Relaxed crystal structures

RbCaFe4P4 (P4/mmm), relaxed in r2SCAN:
{"group": "P4/mmm", "cell": {"a": 3.859, "c": 11.889}, "sites": [["Rb", "1a", 0, 0, 0], ["Ca", "1d", 0.5, 0.5, 0.5], ["Fe", "4i", 0, 0.5, 0.2916], ["P", "2g", 0, 0, 0.3922], ["P", "2h", 0.5, 0.5, 0.1901]]}

RbCaFe4As4 (P4/mmm), relaxed in r2SCAN:
{"group": "P4/mmm", "cell": {"a": 3.91, "c": 13.465}, "sites": [["Rb", "1a", 0, 0, 0], ["Ca", "1d", 0.5, 0.5, 0.5], ["Fe", "4i", 0, 0.5, 0.272], ["As", "2g", 0, 0, 0.3804], ["As", "2h", 0.5, 0.5, 0.1668]]}

RbBaFe4P4 (P4/mmm), relaxed in r2SCAN:
{"group": "P4/mmm", "cell": {"a": 3.872, "c": 13.317}, "sites": [["Rb", "1a", 0, 0, 0], ["Ba", "1d", 0.5, 0.5, 0.5], ["Fe", "4i", 0, 0.5, 0.2595], ["P", "2g", 0, 0, 0.3544], ["P", "2h", 0.5, 0.5, 0.1683]]}

LiCaFe4As4 (P4/mmm), relaxed in r2SCAN:
{"group": "P4/mmm", "cell": {"a": 3.856, "c": 12.265}, "sites": [["Li", "1a", 0, 0, 0], ["Ca", "1d", 0.5, 0.5, 0.5], ["Fe", "4i", 0, 0.5, 0.2471], ["As", "2g", 0, 0, 0.3674], ["As", "2h", 0.5, 0.5, 0.1297]]}

CsBaFe4As4 (P4/mmm), relaxed in r2SCAN:
{"group": "P4/mmm", "cell": {"a": 4.004, "c": 14.295}, "sites": [["Cs", "1a", 0, 0, 0], ["Ba", "1d", 0.5, 0.5, 0.5], ["Fe", "4i", 0, 0.5, 0.2659], ["As", "2g", 0, 0, 0.3657], ["As", "2h", 0.5, 0.5, 0.1698]]}

KMgFe4As4 (P4/mmm), relaxed in r2SCAN:
{"group": "P4/mmm", "cell": {"a": 3.988, "c": 11.983}, "sites": [["K", "1a", 0, 0, 0], ["Mg", "1d", 0.5, 0.5, 0.5], ["Fe", "4i", 0, 0.5, 0.289], ["As", "2g", 0, 0, 0.3956], ["As", "2h", 0.5, 0.5, 0.1737]]}
